Relaxed point defects in TiTaC2 (P4/mmm)

Each is one defect in a periodic cell, named by the atoms that it adds and removes. Nearby atoms may have rearranged, and its site needn't be the most stable one. Unless it was free, the lattice is the bulk crystal's, which may come from another functional.

One interstitial H atom (C16HTa8Ti8), relaxed in r2SCAN with the lattice free:
33
Lattice="6.2325 0 4.3907 6.2476 0 -4.4121 0.0076 6.2608 -4.4014" pbc="T T T"
Ta 7.786 4.705 -6.615
Ti 3.125 3.138 -4.407
Ti 6.218 3.12 -4.43
Ti 9.355 3.146 -4.432
C 4.669 4.678 -4.408
C 7.783 4.691 -4.414
C 10.909 4.706 -4.418
Ti 6.186 6.144 -4.374
Ti 3.115 6.238 -4.421
Ti 9.365 6.245 -4.418
Ta 7.834 1.561 -2.33
C 6.232 0.005 -2.203
C 9.349 0 -2.225
Ta 1.565 1.561 -2.165
Ta 4.683 1.561 -2.204
C 3.104 3.12 -2.214
C 6.232 3.118 -2.203
C 9.349 3.123 -2.225
C 12.469 3.13 -2.231
Ta 4.647 4.688 -2.205
Ta 7.778 4.678 -2.213
Ta 10.887 4.696 -2.216
C 6.229 6.254 -2.22
H 6.849 1.561 -0.539
Ti 12.451 0.003 -0.039
C 1.55 1.561 -0.012
C 4.679 1.561 -0.013
C 7.833 1.561 0.006
C 10.893 1.561 -0.022
Ti 6.179 3.239 0.028
C 7.775 4.693 -0.013
C 9.336 0.003 2.176
Ta 4.665 1.561 2.175
